Relaxed surfaces of MoW5 (P-3m1)

Miller indices refer to the conventional cell with roughly a = 4.5 Å, c = 5.5 Å. A slab's termination, or an adsorbate's site, needn't be the most stable one. Unless it was free, the lattice is the bulk crystal's, which may come from another functional.

A (01-12) slab (5 Mo and 25 W atoms), relaxed in r2SCAN+rVV10:
30
Lattice="4.4656 0 0 0 9.4749 0 0 0 23.6795" pbc="T T F"
W 2.233 0.006 7.445
W 2.233 3.151 7.448
W 0 4.725 7.449
Mo 2.233 6.314 7.43
W 0 1.58 7.452
W 0 7.906 7.463
W 2.233 1.574 9.603
W 0 3.157 9.602
W 2.233 4.738 9.594
W 0 6.316 9.604
W 2.233 7.897 9.597
Mo 0 9.473 9.603
W 0 1.578 11.841
Mo 2.233 3.157 11.84
W 0 4.736 11.838
W 2.233 6.316 11.835
W 0 7.894 11.84
W 2.233 9.473 11.844
W 2.233 1.576 14.085
W 0 3.157 14.078
W 2.233 4.74 14.076
Mo 0 6.316 14.076
W 2.233 7.892 14.083
W 0 9.473 14.076
Mo 2.233 0 16.249
W 0 1.589 16.231
W 2.233 3.163 16.231
W 0 4.734 16.227
W 2.233 6.308 16.235
W 0 7.883 16.217

A (11-20) slab (5 Mo and 25 W atoms), relaxed in r2SCAN+rVV10:
30
Lattice="5.4726 0 0 0 7.7347 0 0 0 23.6712" pbc="T T F"
Mo 0 0 7.425
W 2.736 0 7.449
W 1.837 2.58 7.442
W 3.636 5.154 7.442
W 4.568 2.583 7.456
W 0.905 5.151 7.456
W 0.913 1.29 9.591
W 3.649 1.288 9.597
Mo 0 3.867 9.597
W 2.736 3.867 9.595
W 1.823 6.447 9.597
W 4.56 6.444 9.591
Mo 0 0 11.836
W 2.736 0 11.836
W 1.825 2.577 11.836
W 4.562 2.577 11.836
W 0.91 5.158 11.836
W 3.648 5.158 11.836
W 0.913 1.29 14.08
W 3.649 1.288 14.074
Mo 0 3.867 14.074
W 2.736 3.867 14.076
W 1.823 6.447 14.074
W 4.56 6.444 14.08
Mo 0 0 16.246
W 2.736 0 16.222
W 1.837 2.58 16.23
W 4.568 2.583 16.215
W 0.905 5.151 16.215
W 3.636 5.154 16.23

A (10-10) slab (4 Mo and 20 W atoms), relaxed in r2SCAN+rVV10 with the first 8 atoms held:
24
Lattice="4.4656 0 0 0 5.4726 0 0 0 28.9202" pbc="T T F"
W 0 0.909 12.526
W 0 3.646 12.526
W 2.233 1.827 13.816
W 2.233 4.563 13.816
Mo 0 0 15.105
W 0 2.736 15.105
W 2.233 0.909 16.394
W 2.233 3.646 16.394
W 0 2.657 7.539
Mo 0 5.411 7.516
W 2.233 0.902 8.628
W 2.233 3.627 8.635
W 0 1.849 9.936
W 0 4.591 9.924
Mo 2.233 0.012 11.214
W 2.233 2.751 11.216
W 0 1.813 17.703
W 0 4.547 17.705
W 2.233 2.707 18.992
Mo 2.233 5.444 18.992
W 0 0.926 20.293
W 0 3.659 20.295
W 2.233 1.907 21.398
W 2.233 4.648 21.38

A (0001) slab (3 Mo and 15 W atoms), relaxed in r2SCAN+rVV10 with the first 8 atoms held:
18
Lattice="4.4656 0 0 -2.2328 3.8673 0 0 0 30.2485" pbc="T T F"
W 2.233 1.289 11.933
Mo 0 0 12.843
W 0 2.578 13.752
W 2.233 1.289 14.669
W 0 0 15.579
W 0 2.578 16.489
W 2.233 1.289 17.406
Mo 0 0 18.315
Mo 0 0 7.613
W 0 2.578 8.363
W 2.233 1.289 9.104
W 0 0 10.109
W 0 2.578 10.99
W 0 2.578 19.259
W 2.233 1.289 20.131
W 0 0 21.192
W 0 2.578 21.895
W 2.233 1.289 22.621

A (01-11) slab (10 Mo and 50 W atoms), relaxed in r2SCAN+rVV10:
60
Lattice="4.4656 0 0 0 13.4023 0 0 0 30.5315" pbc="T T F"
Mo 0 0.117 7.574
W 2.233 1.521 8.068
W 0 8.314 8.141
W 2.233 9.725 8.528
W 0 3.023 8.554
W 2.233 4.46 9.01
W 0 11.226 8.987
W 2.233 12.64 9.435
W 0 5.961 9.474
W 2.233 7.401 9.899
W 0 0.763 10.006
Mo 2.233 2.218 10.54
Mo 0 8.936 10.519
W 2.233 10.401 11.034
W 0 3.721 11.063
W 2.233 5.2 11.56
W 0 11.911 11.575
W 0 6.7 12.078
W 2.233 13.385 12.109
W 2.233 8.183 12.621
W 0 1.485 12.661
W 2.233 2.981 13.178
W 0 9.685 13.177
Mo 0 4.481 13.692
Mo 2.233 11.168 13.698
W 2.233 5.963 14.21
W 0 12.658 14.228
W 0 7.452 14.736
W 2.233 0.738 14.752
W 0 2.229 15.266
W 2.233 8.93 15.266
W 2.233 3.72 15.78
W 0 10.409 15.795
W 0 5.203 16.303
W 2.233 11.897 16.321
Mo 2.233 6.693 16.833
Mo 0 13.38 16.84
W 2.233 1.478 17.354
W 0 8.176 17.354
W 0 2.973 17.871
W 2.233 9.678 17.91
W 2.233 4.475 18.423
W 0 11.16 18.453
W 0 5.949 18.957
W 2.233 12.66 18.971
W 0 0.738 19.469
W 2.233 7.46 19.497
Mo 2.233 2.241 19.992
Mo 0 8.925 20.012
W 0 3.695 20.526
W 2.233 10.459 20.632
W 2.233 5.22 21.097
W 0 11.9 21.057
W 2.233 -0.001 21.522
W 0 6.635 21.544
W 0 1.436 21.977
W 2.233 8.135 22.004
W 0 9.546 22.39
W 2.233 2.937 22.463
Mo 0 4.342 22.957

A (12-32) slab (8 Mo and 40 W atoms), relaxed in r2SCAN+rVV10:
48
Lattice="7.0633 0 0 1.4168 10.3783 0 0 0 23.7677" pbc="T T F"
W 2.87 3.402 7.542
W 0.766 5.132 7.548
W 5.719 6.876 7.539
Mo 1.467 10.332 7.528
W 4.997 1.687 7.553
W 3.609 8.578 7.563
W 2.845 0.56 8.645
W 0.718 2.287 8.644
Mo 5.667 4.02 8.638
W 3.547 5.746 8.636
W 1.43 7.475 8.648
W 6.379 9.217 8.638
W 3.502 2.898 9.946
W 6.331 6.364 9.946
Mo 4.215 8.089 9.945
W 2.096 9.822 9.937
W 5.628 1.17 9.952
W 1.389 4.627 9.952
W 3.518 0.004 11.209
Mo 1.406 1.73 11.214
W 6.348 3.464 11.211
W 4.23 5.192 11.214
W 2.115 6.925 11.211
W 7.061 8.655 11.215
W 6.36 0.569 12.557
W 4.245 2.302 12.554
W 2.127 4.029 12.557
Mo 7.069 5.764 12.554
W 4.957 7.489 12.559
W 2.831 9.216 12.553
W 2.144 1.129 13.821
W 7.086 2.866 13.816
W 4.973 4.595 13.821
W 2.847 6.324 13.815
W 7.796 8.049 13.83
Mo 5.677 9.783 13.823
W 7.045 0.019 15.119
W 4.928 1.747 15.132
Mo 2.808 3.473 15.13
W 7.757 5.206 15.124
W 5.63 6.934 15.122
W 3.513 8.655 15.129
W 2.756 0.617 16.229
W 0.645 2.361 16.22
W 5.605 4.092 16.226
W 3.478 5.806 16.215
Mo 1.361 7.54 16.24
W 6.282 9.293 16.205

A (10-14) slab (8 Mo and 40 W atoms), relaxed in r2SCAN+rVV10:
48
Lattice="4.4656 0 0 0 16.4088 0 0 0 23.774" pbc="T T F"
W 2.233 1.899 7.546
W 2.233 7.363 7.534
Mo 2.233 12.83 7.532
W 2.233 15.592 7.55
W 2.233 4.645 7.558
W 2.233 10.092 7.561
W 0 0.929 8.642
W 0 3.667 8.643
W 0 6.406 8.643
Mo 0 9.141 8.64
W 0 11.871 8.639
W 0 14.612 8.653
Mo 2.233 5.439 9.948
W 2.233 8.166 9.944
W 2.233 13.643 9.939
W 2.233 2.706 9.952
W 2.233 10.912 9.952
W 2.233 16.383 9.954
Mo 0 1.819 11.221
W 0 4.549 11.214
W 0 7.286 11.22
W 0 10.019 11.212
W 0 12.755 11.211
W 0 15.488 11.216
W 2.233 0.925 12.558
W 2.233 3.658 12.563
W 2.233 6.395 12.562
W 2.233 9.128 12.554
W 2.233 11.864 12.56
Mo 2.233 14.594 12.553
W 0 0.031 13.82
W 0 2.77 13.835
W 0 5.501 13.822
W 0 8.247 13.83
Mo 0 10.974 13.826
W 0 13.707 13.822
W 2.233 1.801 15.121
W 2.233 4.542 15.135
Mo 2.233 7.272 15.134
W 2.233 10.007 15.131
W 2.233 12.746 15.131
W 2.233 15.484 15.132
W 0 0.821 16.224
Mo 0 3.583 16.242
W 0 6.322 16.213
W 0 9.05 16.24
W 0 11.768 16.216
W 0 14.514 16.228
